Relaxed surfaces of Ba6Mg23 (Fm-3m)

Miller indices refer to the conventional cell with roughly a = 15.2 Å. A slab's termination, or an adsorbate's site, needn't be the most stable one. Unless it was free, the lattice is the bulk crystal's, which may come from another functional.

A (110) slab (12 Ba and 46 Mg atoms, net moment 2.2 μB), relaxed in r2SCAN+rVV10 with the first 27 atoms held:
58
Lattice="10.7191 0 0 0 15.1592 0 0 0 26.5191" pbc="T T F"
Mg 0 0 11.706
Mg 5.36 0 11.706
Mg 2.639 1.866 11.706
Mg 8.08 1.866 11.706
Ba 0 4.39 11.706
Mg 3.806 4.888 11.706
Mg 6.913 4.888 11.706
Mg 5.36 7.58 11.706
Mg 3.806 10.271 11.706
Mg 6.913 10.271 11.706
Ba 0 10.769 11.706
Mg 2.639 13.293 11.706
Mg 8.08 13.293 11.706
Mg 5.36 2.691 13.26
Mg 5.36 12.468 13.26
Ba 2.255 7.58 13.961
Ba 8.464 7.58 13.961
Mg 0 1.866 14.345
Mg 0 13.293 14.345
Mg 2.68 3.79 14.386
Mg 8.039 3.79 14.386
Mg 5.36 5.713 14.427
Mg 5.36 9.446 14.427
Mg 2.68 11.369 14.386
Mg 8.039 11.369 14.386
Ba 3.104 0 14.81
Ba 7.615 0 14.81
Mg 0 4.651 8.089
Ba 3.004 -0.001 8.56
Ba 7.715 -0.001 8.56
Mg 2.692 3.728 9.103
Mg 8.027 3.728 9.103
Mg 5.36 5.557 9.106
Mg 5.36 9.61 9.102
Mg 2.617 11.432 9.143
Mg 8.103 11.432 9.143
Mg 0 1.771 9.257
Ba 2.295 7.564 9.288
Ba 8.424 7.564 9.288
Mg 0 13.317 9.266
Mg 5.36 2.598 10.111
Mg 5.36 12.56 10.106
Mg 0 10.241 15.414
Mg 0 4.925 15.531
Mg 5.36 7.59 16.846
Mg 2.695 5.818 16.93
Mg 8.024 5.818 16.93
Mg 0 7.536 17.046
Mg 0 15.156 16.985
Mg 1.568 2.741 17.053
Mg 9.151 2.741 17.053
Mg 2.632 9.293 17.058
Mg 8.087 9.293 17.058
Mg 1.578 12.434 17.06
Mg 9.141 12.434 17.06
Ba 5.36 3.292 17.215
Ba 5.36 11.822 17.245
Mg 0 10.199 18.484

A (111) slab (12 Ba and 46 Mg atoms, net moment 0.6 μB), relaxed in r2SCAN+rVV10 with the first 33 atoms held:
58
Lattice="10.7191 0 0 -5.3596 9.2831 0 0 0 33.3043" pbc="T T F"
Mg 0 0 12.276
Mg 5.36 0 12.276
Mg -2.68 4.642 12.276
Mg 2.68 4.642 12.276
Mg 0 6.189 12.561
Mg 0 3.047 13.353
Mg -2.72 7.759 13.353
Mg 2.72 7.759 13.353
Ba 3.104 1.792 14.811
Ba 7.615 1.792 14.811
Ba 5.36 5.699 14.811
Mg -1.554 5.292 15.098
Mg 1.554 5.292 15.098
Mg 0 7.983 15.098
Mg 0 0 15.508
Mg 0 3.094 16.652
Mg -2.68 7.736 16.652
Mg 2.68 7.736 16.652
Mg 0 6.189 17.796
Mg 1.554 0.897 18.206
Mg 9.166 0.897 18.206
Mg 5.36 7.489 18.206
Ba 5.36 0.49 18.494
Ba 3.104 4.397 18.494
Ba 7.615 4.397 18.494
Mg 0 3.141 19.951
Mg -2.639 7.712 19.951
Mg 2.639 7.712 19.951
Mg 0 0 20.743
Mg 2.68 1.547 21.028
Mg 8.039 1.547 21.028
Mg 0 6.189 21.028
Mg 5.36 6.189 21.028
Mg 2.633 1.52 8.161
Mg 0.056 0.032 9.289
Mg 5.386 1.293 9.461
Mg 3.813 4.018 9.461
Mg 6.912 3.991 9.542
Ba -0.016 3.529 9.711
Ba -2.311 7.505 9.711
Ba 2.315 7.526 9.668
Mg 8.095 1.503 11.211
Mg 5.349 6.26 11.211
Mg 2.64 1.524 11.303
Mg 5.347 3.087 12.032
Mg 5.352 3.09 21.312
Mg 2.629 4.655 22.014
Mg -0.013 9.233 22.014
Mg -2.622 4.675 22.091
Ba 3.075 7.964 23.541
Ba -0.016 2.688 23.613
Ba -3.04 7.925 23.613
Mg 6.943 2.226 23.839
Mg 5.399 4.899 23.839
Mg 3.8 2.194 23.883
Mg 0.074 6.231 24.091
Mg 2.666 4.735 25.154
Mg 0.074 9.224 25.154

A (210) slab (18 Ba and 69 Mg atoms, net moment 1.4 μB), relaxed in r2SCAN+rVV10 with the first 36 atoms held:
87
Lattice="15.1592 0 0 -7.5796 16.9485 0 0 0 27.7113" pbc="T T F"
Ba 7.58 0.537 11.826
Mg 4.888 7 12.049
Mg 10.271 7 12.049
Mg -1.866 5.893 12.418
Mg 1.866 5.893 12.418
Mg -1.866 14.393 12.367
Mg 1.866 14.393 12.367
Ba 7.58 12.132 12.716
Mg -2.691 8.966 13.032
Mg 2.691 8.966 13.032
Mg 0 3.39 13.253
Ba 4.39 3.39 13.253
Ba 10.769 3.39 13.253
Mg -3.79 11.864 13.253
Mg 3.79 11.864 13.253
Mg -4.888 14.762 13.474
Mg 4.888 14.762 13.474
Ba 0 11.596 13.79
Mg 1.866 0.886 14.087
Mg 13.293 0.886 14.087
Mg 5.713 9.335 14.139
Mg 9.446 9.335 14.139
Mg -2.691 16.727 14.457
Mg 2.691 16.727 14.457
Ba 7.58 6.243 14.679
Mg 3.79 6.779 14.948
Mg 11.369 6.779 14.948
Mg 0 15.254 14.948
Mg 7.58 15.254 14.948
Ba 0 7.316 15.216
Mg -2.691 13.78 15.439
Mg 2.691 13.78 15.439
Mg -1.866 4.224 15.757
Mg 1.866 4.224 15.757
Mg 5.713 12.673 15.808
Mg 9.446 12.673 15.808
Ba 0 10.085 7.946
Mg -3.817 10.11 8.309
Mg 3.817 10.11 8.309
Ba 7.58 10.716 8.382
Mg 5.665 7.637 9.123
Mg 9.494 7.637 9.123
Ba 0 5.236 9.338
Ba -4.043 13.603 9.674
Ba 4.043 13.603 9.674
Mg 3.754 5.047 9.982
Mg 11.405 5.047 9.982
Mg -2.609 7.93 10.029
Mg 2.609 7.93 10.029
Mg 0 13.315 10.167
Ba 7.58 4.77 10.255
Mg -1.899 10.954 10.795
Mg 1.899 10.954 10.795
Mg 1.871 2.563 10.916
Mg 13.288 2.563 10.916
Mg 4.935 10.011 11.091
Mg 10.224 10.011 11.091
Ba 7.58 16.399 11.231
Mg 0 8.44 11.503
Mg 3.736 0.03 11.63
Mg 11.423 0.03 11.63
Mg 7.58 8.475 11.574
Ba 7.58 2.162 15.654
Mg 7.58 10.134 16.438
Mg -4.86 15.721 16.423
Mg 4.86 15.721 16.423
Mg 3.737 1.68 16.639
Mg 11.422 1.68 16.639
Mg 4.914 4.588 16.712
Mg 10.245 4.588 16.712
Ba -3.244 10.216 16.809
Ba 3.244 10.216 16.809
Mg -1.669 16.436 17.318
Mg 1.669 16.436 17.318
Ba 0 1.349 17.357
Mg 5.845 7.635 17.457
Mg 9.314 7.635 17.457
Mg -2.717 6.598 17.844
Mg 2.717 6.598 17.844
Mg 0 5.039 18.245
Mg 7.58 5.059 18.255
Mg 5.88 2.497 18.77
Mg 9.28 2.497 18.77
Mg 2.723 3.635 18.773
Mg 12.436 3.635 18.773
Mg 4.992 5.549 19.616
Mg 10.167 5.549 19.616

A (210) slab (30 Ba and 115 Mg atoms, net moment 2.3 μB), relaxed in r2SCAN+rVV10 with the first 36 atoms held:
145
Lattice="15.1592 0 0 -7.5796 16.9485 0 0 0 34.4907" pbc="T T F"
Ba 0 7.316 15.216
Mg -2.691 13.78 15.439
Mg 2.691 13.78 15.439
Mg -1.866 4.224 15.757
Mg 1.866 4.224 15.757
Mg 5.713 12.673 15.808
Mg 9.446 12.673 15.808
Ba 7.58 1.963 16.106
Mg -4.888 15.745 16.422
Mg 4.888 15.745 16.422
Mg 3.79 1.695 16.643
Mg 11.369 1.695 16.643
Ba -3.19 10.169 16.643
Ba 3.19 10.169 16.643
Mg 7.58 10.169 16.643
Mg 4.888 4.593 16.864
Mg 10.271 4.593 16.864
Ba 0 1.426 17.179
Mg 5.713 7.665 17.477
Mg 9.446 7.665 17.477
Mg -1.866 16.114 17.529
Mg 1.866 16.114 17.529
Mg -2.691 6.558 17.846
Mg 2.691 6.558 17.846
Ba 0 13.022 18.069
Mg 0 5.085 18.337
Mg 7.58 5.085 18.337
Mg -3.79 13.559 18.337
Mg 3.79 13.559 18.337
Ba 7.58 14.096 18.606
Mg 2.691 3.611 18.829
Mg 12.468 3.611 18.829
Mg 5.713 11.004 19.146
Mg 9.446 11.004 19.146
Mg 5.713 2.504 19.198
Mg 9.446 2.504 19.198
Ba 0 10.098 8.024
Mg -3.815 10.124 8.362
Mg 3.815 10.124 8.362
Ba 7.58 10.713 8.394
Mg 5.681 7.619 9.15
Mg 9.478 7.619 9.15
Ba 0 5.281 9.321
Ba -3.964 13.622 9.687
Ba 3.964 13.622 9.687
Mg 3.75 5.033 10.011
Mg 11.409 5.033 10.011
Mg -2.628 7.916 10.068
Mg 2.628 7.916 10.068
Ba 7.58 4.729 10.249
Mg 0 13.31 10.309
Mg -1.898 10.933 10.88
Mg 1.898 10.933 10.88
Mg 1.781 2.61 10.981
Mg 13.378 2.61 10.981
Mg 4.946 9.987 11.128
Mg 10.213 9.987 11.128
Ba 7.58 16.399 11.17
Ba 7.58 0.24 11.481
Mg 0 8.4 11.532
Mg 3.723 0.062 11.595
Mg 11.437 0.062 11.595
Mg 7.58 8.473 11.586
Mg 4.928 6.965 12.086
Mg 10.231 6.965 12.086
Mg -1.837 5.843 12.45
Mg 1.837 5.843 12.45
Mg -1.899 14.356 12.525
Mg 1.899 14.356 12.525
Ba 7.58 12.176 12.638
Mg -2.716 8.908 13.063
Mg 2.716 8.908 13.063
Ba 4.432 3.355 13.248
Ba 10.727 3.355 13.248
Mg -3.811 11.864 13.261
Mg 3.811 11.864 13.261
Mg 0 3.401 13.416
Mg -4.908 14.761 13.408
Mg 4.908 14.761 13.408
Ba 0 11.535 13.905
Mg 1.848 0.874 14.078
Mg 13.311 0.874 14.078
Mg 5.755 9.343 14.173
Mg 9.404 9.343 14.173
Mg -2.664 16.748 14.435
Mg 2.664 16.748 14.435
Ba 7.58 6.219 14.656
Mg 7.58 15.265 14.916
Mg 3.791 6.756 14.961
Mg 11.368 6.756 14.961
Mg 0 15.277 14.959
Ba 0 8.751 19.38
Mg 4.92 5.62 19.873
Mg 10.239 5.62 19.873
Ba 3.268 0.005 20.017
Mg 7.58 0.011 19.973
Ba 11.891 0.005 20.017
Mg 3.813 8.486 20.09
Mg 11.346 8.486 20.09
Mg -2.667 11.381 20.236
Mg 2.667 11.381 20.236
Ba 7.58 8.241 20.582
Mg -1.905 5.96 20.853
Mg 1.905 5.96 20.853
Mg -1.794 14.436 20.951
Mg 1.794 14.436 20.951
Mg -4.869 13.353 21.171
Mg 4.869 13.353 21.171
Ba 0 2.871 21.349
Mg 3.828 3.481 21.739
Mg 11.331 3.481 21.739
Mg 7.58 11.853 21.687
Mg 0 11.936 21.797
Ba 7.58 3.928 22.027
Mg 4.877 10.4 22.277
Mg 10.282 10.4 22.277
Ba 7.58 15.755 22.384
Mg 5.777 0.804 22.539
Mg 9.382 0.804 22.539
Mg -1.694 9.401 22.481
Mg 1.694 9.401 22.481
Mg 0 6.748 23.129
Mg -2.734 12.34 23.242
Mg 2.734 12.34 23.242
Mg 2.693 1.226 23.44
Mg 12.466 1.226 23.44
Mg -3.727 15.25 23.397
Mg 3.727 15.25 23.397
Ba 4.144 6.905 23.636
Ba 11.015 6.905 23.636
Mg 5.889 13.06 24.037
Mg 9.27 13.06 24.037
Mg -1.706 4.235 24.175
Mg 1.706 4.235 24.175
Ba 0 14.89 24.223
Mg 4.874 3.26 24.623
Mg 10.285 3.26 24.623
Mg 0 1.672 24.958
Mg 7.58 1.678 25.057
Mg 4.853 0.279 25.533
Mg 10.306 0.279 25.533
Mg -5.877 16.064 25.488
Mg 5.877 16.064 25.488
Mg 2.565 2.182 26.357
Mg 12.594 2.182 26.357

A (310) slab (30 Ba and 115 Mg atoms, net moment 1.6 μB), relaxed in r2SCAN+rVV10 with the first 78 atoms held:
145
Lattice="15.1592 0 0 0 23.9687 0 0 0 30.5621" pbc="T T F"
Ba 7.58 13.373 12.314
Mg 4.888 8.198 12.38
Mg 10.271 8.198 12.38
Ba 0 0.629 12.694
Mg 4.888 16.083 12.692
Mg 10.271 16.083 12.692
Mg 3.79 1.198 12.884
Mg 11.369 1.198 12.884
Mg 1.866 7.154 12.902
Mg 13.293 7.154 12.902
Mg 3.79 13.183 12.884
Mg 11.369 13.183 12.884
Mg 5.713 19.211 12.865
Mg 9.446 19.211 12.865
Ba 7.58 1.768 13.073
Mg 2.691 10.282 13.075
Mg 12.468 10.282 13.075
Mg 2.691 18.168 13.387
Mg 12.468 18.168 13.387
Ba 0 12.993 13.453
Mg 5.713 22.752 14.046
Mg 9.446 22.752 14.046
Mg 0 4.794 14.082
Ba 4.39 4.794 14.082
Ba 10.769 4.794 14.082
Mg 5.713 10.804 14.118
Mg 9.446 10.804 14.118
Mg 0 16.778 14.082
Mg 7.58 16.778 14.082
Ba 0 20.563 14.711
Mg 2.691 15.389 14.777
Mg 12.468 15.389 14.777
Ba 7.58 7.82 15.091
Mg 2.691 23.274 15.089
Mg 12.468 23.274 15.089
Mg 1.866 2.433 15.262
Mg 13.293 2.433 15.262
Mg 3.79 8.389 15.28
Mg 11.369 8.389 15.28
Mg 5.713 14.345 15.299
Mg 9.446 14.345 15.299
Mg 3.79 20.373 15.28
Mg 11.369 20.373 15.28
Ba 0 8.958 15.47
Mg 4.888 17.473 15.472
Mg 10.271 17.473 15.472
Mg 4.888 1.39 15.784
Mg 10.271 1.39 15.784
Ba 7.58 20.184 15.85
Mg 1.866 5.974 16.442
Mg 13.293 5.974 16.442
Mg 0 0 16.479
Mg 7.58 0 16.479
Ba 3.19 11.984 16.479
Mg 7.58 11.984 16.479
Ba 11.97 11.984 16.479
Mg 1.866 17.995 16.515
Mg 13.293 17.995 16.515
Ba 7.58 3.785 17.108
Mg 4.888 22.579 17.174
Mg 10.271 22.579 17.174
Mg 4.888 6.496 17.486
Mg 10.271 6.496 17.486
Ba 0 15.01 17.487
Mg 3.79 3.595 17.677
Mg 11.369 3.595 17.677
Mg 5.713 9.624 17.659
Mg 9.446 9.624 17.659
Mg 3.79 15.58 17.677
Mg 11.369 15.58 17.677
Mg 1.866 21.535 17.695
Mg 13.293 21.535 17.695
Mg 2.691 0.695 17.868
Mg 12.468 0.695 17.868
Ba 7.58 16.149 17.867
Ba 0 3.406 18.247
Mg 2.691 8.58 18.181
Mg 12.468 8.58 18.181
Ba 0 10.725 7.9
Ba 7.58 11.377 8.212
Mg 3.82 10.809 8.259
Mg 11.34 10.809 8.259
Ba 4.032 14.457 9.121
Ba 11.127 14.457 9.121
Mg 5.657 8.436 9.388
Mg 9.502 8.436 9.388
Mg 0 14.23 9.727
Ba 0 6.072 9.972
Mg 2.616 8.848 10.243
Mg 12.543 8.848 10.243
Ba 7.58 17.663 10.204
Ba 0 18.305 10.454
Mg 3.759 5.974 10.61
Mg 11.4 5.974 10.61
Mg 1.913 11.948 10.597
Mg 13.246 11.948 10.597
Mg 3.786 17.928 10.565
Mg 11.373 17.928 10.565
Ba 7.58 5.747 10.868
Mg 4.946 11.047 11.017
Mg 10.213 11.047 11.017
Ba 3.445 21.585 11.497
Ba 11.714 21.585 11.497
Mg 0 9.546 11.634
Mg 7.58 9.582 11.693
Mg 1.891 15.558 11.79
Mg 13.268 15.558 11.79
Mg 1.877 3.625 11.875
Mg 13.282 3.625 11.875
Mg 7.58 21.469 11.974
Mg 0 19.115 18.678
Mg 5.834 1.349 18.779
Mg 9.325 1.349 18.779
Mg 5.734 13.143 18.831
Mg 9.426 13.143 18.831
Mg 0 7.135 18.866
Mg 7.58 7.206 18.961
Ba 0 11.119 19.019
Ba 4.346 19.255 19.041
Ba 10.813 19.255 19.041
Mg 2.683 5.814 19.6
Mg 12.476 5.814 19.6
Mg 2.671 13.658 19.735
Mg 12.488 13.658 19.735
Mg 5.794 4.73 19.893
Mg 9.366 4.73 19.893
Mg 1.737 16.778 20.028
Mg 13.422 16.778 20.028
Mg 3.839 10.77 20.071
Mg 11.32 10.77 20.071
Mg 4.866 7.882 20.292
Mg 10.293 7.882 20.292
Mg 4.872 15.812 20.56
Mg 10.287 15.812 20.56
Ba 7.58 10.557 20.791
Mg 1.67 8.698 21.037
Mg 13.489 8.698 21.037
Mg 7.58 14.334 21.19
Mg 0 14.36 21.202
Mg 4.868 13.009 21.892
Mg 10.291 13.009 21.892
Mg 1.677 11.872 22.054
Mg 13.482 11.872 22.054
Mg 2.591 15.028 22.473
Mg 12.568 15.028 22.473

A (311) slab (18 Ba and 69 Mg atoms, net moment 0.8 μB), relaxed in r2SCAN+rVV10 with the first 37 atoms held:
87
Lattice="10.7191 0 0 -5.3596 17.7757 0 0 0 29.512" pbc="T T F"
Mg -1.554 15.691 12.322
Mg 1.554 15.691 12.322
Mg 2.68 0.808 12.471
Mg 8.039 0.808 12.471
Mg 0 9.696 12.471
Mg 5.36 9.696 12.471
Mg 1.554 3.7 12.62
Mg 9.166 3.7 12.62
Mg 0 6.513 13.033
Ba 5.36 3.488 13.07
Ba -3.104 12.504 13.794
Ba 3.104 12.504 13.794
Mg 0 1.358 13.945
Mg 5.36 0.025 14.228
Mg 5.36 7.143 14.243
Mg -2.639 8.9 14.159
Mg 2.639 8.9 14.159
Mg 2.68 5.656 14.756
Mg 8.039 5.656 14.756
Mg 0 14.544 14.756
Mg 0 4.169 15.269
Mg 0 11.287 15.284
Mg 2.72 2.412 15.353
Mg 7.999 2.412 15.353
Mg 5.36 9.954 15.567
Ba -3.104 16.584 15.718
Ba 3.104 16.584 15.718
Ba 0 7.824 16.442
Mg 5.36 4.799 16.479
Mg 3.806 7.611 16.892
Mg 6.913 7.611 16.892
Mg 0 1.616 17.041
Mg 5.36 1.616 17.041
Mg -2.68 10.504 17.041
Mg 2.68 10.504 17.041
Mg -1.554 13.396 17.19
Mg 1.554 13.396 17.19
Mg 3.808 11.756 8.107
Mg -0.019 17.708 8.133
Mg 2.662 8.929 8.159
Mg 6.916 11.809 8.196
Ba -0.004 11.489 8.418
Mg 5.373 14.624 8.812
Ba 7.709 2.737 9.11
Ba 3.024 2.775 9.12
Mg 5.407 9.404 9.37
Mg 0.008 15.132 9.68
Mg -2.797 16.836 9.685
Mg 2.784 16.826 9.693
Mg 0.071 8.08 9.836
Mg 0.005 4.842 10.241
Mg -2.647 13.7 10.188
Mg 2.664 13.695 10.178
Mg 0.004 1.47 10.807
Mg -2.593 10.464 10.779
Mg 5.343 12.219 10.803
Mg 2.613 10.51 10.861
Mg 5.361 0.313 11.04
Ba 3.133 6.856 11.136
Ba 7.613 6.869 11.076
Mg 0.002 12.842 11.872
Ba 5.359 15.817 12.113
Ba 5.359 13.218 17.495
Mg 0.004 16.25 17.618
Ba 8.5 4.489 18.386
Ba 2.255 4.47 18.451
Mg 7.979 0.829 18.641
Mg 5.361 9.624 18.57
Mg 2.764 0.865 18.714
Mg 0.001 11.041 18.652
Mg 5.339 16.861 18.723
Mg 5.37 6.424 19.262
Mg -2.607 15.441 19.312
Mg 2.615 15.447 19.327
Mg 5.44 3.235 19.666
Mg -2.699 12.364 19.866
Mg 2.702 12.37 19.864
Mg 0.007 13.931 19.863
Mg 0.042 1.93 20.135
Ba -2.48 8.693 20.439
Ba 2.49 8.718 20.446
Mg 5.362 14.527 20.783
Mg 5.363 11.387 20.908
Ba 0 17.621 21.068
Mg -3.808 17.311 21.313
Mg 8.028 2.402 21.358
Mg 3.804 17.354 21.408

A (531) slab (24 Ba and 92 Mg atoms, net moment 1.3 μB), relaxed in r2SCAN+rVV10 with the first 50 atoms held:
116
Lattice="18.5661 0 0 -3.0944 18.3064 0 0 0 27.08" pbc="T T F"
Mg 6.189 9.551 11.493
Mg 9.283 15.667 11.467
Mg 1.547 0.262 11.744
Mg 10.83 0.262 11.744
Mg 1.3 3.358 11.66
Mg 0 9.415 11.744
Mg 9.283 9.415 11.744
Mg -1.3 15.471 11.827
Mg 9.283 3.162 12.02
Mg 12.377 9.278 11.994
Mg -1.524 12.248 12.059
Mg 7.759 12.319 12.098
Ba 5.699 15.334 12.08
Mg 3.991 4.723 12.403
Ba 16.774 5.477 12.486
Mg 14.575 16.836 12.57
Mg 15.519 8.9 12.69
Ba 7.491 6.222 12.891
Mg 6.189 2.615 13.025
Mg 4.642 11.768 13.025
Mg 13.925 11.768 13.025
Ba 1.792 17.315 13.158
Mg 12.33 14.637 13.36
Mg 13.274 6.701 13.48
Mg 8.386 0.508 13.647
Ba 11.075 18.06 13.564
Mg 3.094 2.068 14.029
Ba 3.584 8.203 13.97
Mg 1.524 11.218 13.952
Mg 10.807 11.289 13.99
Mg 15.472 14.259 14.055
Mg 10.584 8.065 14.222
Mg 1.547 4.969 14.306
Mg 10.83 4.969 14.306
Mg 0 14.122 14.306
Mg 9.283 14.122 14.306
Mg 11.077 1.872 14.389
Ba 18.076 1.735 14.642
Mg 0 7.869 14.582
Mg 3.094 13.986 14.557
Mg 7.759 16.955 14.621
Mg -1.524 17.027 14.66
Mg 13.274 9.43 14.965
Ba 7.491 10.184 15.048
Mg 8.386 3.237 15.132
Mg 6.236 13.607 15.252
Ba -1.792 10.929 15.454
Mg 15.472 7.323 15.587
Mg 4.642 16.476 15.587
Mg 13.925 16.476 15.587
Mg 4.485 2.451 8.051
Ba 1.588 8.188 8.199
Mg 10.127 15.616 8.459
Mg 5.151 9.438 8.625
Ba 0.455 17.104 8.731
Mg 1.533 1.887 8.966
Mg 10.77 1.83 9.082
Mg 7.455 16.982 9.096
Mg 0.011 4.808 9.277
Mg 7.936 10.761 9.277
Mg 7.74 13.855 9.27
Mg -1.624 13.972 9.267
Mg 3.023 4.721 9.419
Mg 9.222 4.638 9.494
Ba 15.262 10.577 9.471
Mg 7.704 7.523 9.616
Mg 15.467 16.769 9.609
Mg 13.236 0.063 9.828
Ba 7.442 0.885 9.816
Mg 17 7.466 9.754
Mg 6.144 4.38 10.034
Mg 5.259 12.171 10.014
Ba 16.685 1.566 10.147
Mg 4.562 7.114 10.424
Mg 13.944 7.169 10.516
Ba 11.079 12.561 10.505
Mg 12.363 16.236 10.467
Ba 1.725 13.206 10.829
Mg 3.107 9.9 10.936
Mg 4.008 1.97 10.961
Mg 14.51 14.053 11.074
Ba 12.828 3.637 11.288
Mg 10.797 6.693 11.272
Mg 1.515 6.633 11.46
Ba 14.23 3.596 15.561
Mg 6.167 0.865 15.895
Mg 3.999 11.379 15.926
Mg 17.649 5.154 16.065
Ba 4.88 4.33 16.235
Mg 10.731 15.904 16.363
Mg 12.457 6.661 16.542
Mg 1.645 16.083 16.492
Mg 3.092 0.491 16.632
Mg 9.297 0.66 16.647
Ba 12.819 12.966 16.57
Mg 12.38 0.458 16.799
Mg 1.511 9.684 16.832
Mg 10.866 9.717 16.816
Mg 1.281 12.833 16.798
Mg 10.919 3.378 17.017
Mg 1.783 6.508 16.979
Mg 9.238 12.597 16.976
Mg 15.472 0.226 17.165
Mg 1.471 3.243 17.165
Ba 8.905 6.491 17.249
Mg 0.12 0.166 17.6
Mg 3.996 14.219 17.552
Mg -0.908 7.915 17.672
Ba -1.675 14.987 17.663
Mg 6.216 12.158 17.988
Mg 16.969 2.803 18.054
Ba 7.532 15.649 18.073
Mg 15.513 5.668 18.247
Ba 14.179 9.112 18.668
Mg 3.236 11.497 18.74
Mg -0.088 5.225 19.033

A (311) slab (18 Ba and 69 Mg atoms, net moment 1.8 μB), relaxed in r2SCAN+rVV10 with the first 34 atoms held:
87
Lattice="10.7191 0 0 -5.3596 17.7757 0 0 0 29.2979" pbc="T T F"
Mg 0 7.822 12.257
Mg 5.36 6.488 12.54
Mg -2.639 15.364 12.471
Mg 2.639 15.364 12.471
Mg 5.36 13.607 12.555
Mg 5.36 3.232 13.068
Mg -2.68 12.12 13.068
Mg 2.68 12.12 13.068
Mg 0 10.633 13.581
Mg 0 17.751 13.596
Mg 2.72 8.876 13.665
Mg 7.999 8.876 13.665
Mg 5.36 16.417 13.879
Ba 2.255 5.272 14.03
Ba 8.464 5.272 14.03
Mg 5.36 11.263 14.791
Ba 0 14.288 14.754
Mg -3.806 14.075 15.204
Mg 3.806 14.075 15.204
Mg 0 8.08 15.353
Mg 5.36 8.08 15.353
Mg -2.68 16.968 15.353
Mg 2.68 16.968 15.353
Mg 3.806 2.084 15.502
Mg 6.913 2.084 15.502
Mg 5.36 4.897 15.916
Ba 0 1.872 15.953
Ba -2.255 10.888 16.677
Ba 2.255 10.888 16.677
Mg 0 17.518 16.827
Mg 2.72 7.284 17.041
Mg 7.999 7.284 17.041
Mg 0 5.527 17.125
Mg 5.36 16.184 17.111
Mg 5.361 3.926 7.959
Mg 2.598 5.665 8.179
Mg 8.123 5.663 8.178
Mg -0.002 14.88 8.295
Mg 2.706 2.389 8.55
Mg 8.015 2.389 8.55
Mg 0 11.471 8.627
Mg -0.001 0.764 8.975
Mg 0 7.904 9.109
Mg -2.405 17.013 9.178
Mg 2.395 17.017 9.179
Mg 5.361 6.725 9.343
Ba -3.03 13.423 9.414
Ba 3.028 13.426 9.414
Mg 5.361 1.457 10.048
Ba 0.002 4.436 10.328
Mg 3.822 4.323 10.681
Mg 6.899 4.322 10.682
Mg 2.694 7.269 10.82
Mg 8.026 7.269 10.816
Mg 5.36 16.098 10.754
Mg -1.567 10.166 10.895
Mg 1.567 10.166 10.897
Mg -0.002 16.153 11.037
Ba 5.358 9.96 11.326
Mg -0.002 12.981 11.417
Ba 2.263 1.158 12.069
Ba 8.455 1.156 12.069
Mg 5.361 12.924 17.609
Mg 2.694 4.056 17.694
Mg 8.028 4.054 17.692
Mg 2.652 0.846 18.117
Mg 8.067 0.844 18.116
Mg 5.36 9.628 18.06
Mg 5.36 2.616 18.238
Mg 0 8.312 18.49
Ba -2.249 15.094 18.736
Ba 2.249 15.092 18.734
Mg 0.001 3.209 19.204
Ba 5.361 6.181 19.423
Mg 0 0.048 19.694
Mg 2.746 8.858 19.804
Mg 7.974 8.858 19.805
Mg 5.36 0.138 19.878
Mg -1.565 5.942 19.852
Mg 1.568 5.942 19.854
Mg 3.771 11.811 20.05
Mg 6.947 11.811 20.051
Mg 5.358 14.554 20.312
Ba 0.002 11.246 20.782
Ba 2.793 2.481 21.255
Ba 7.929 2.478 21.255
Mg 5.359 9.486 21.265
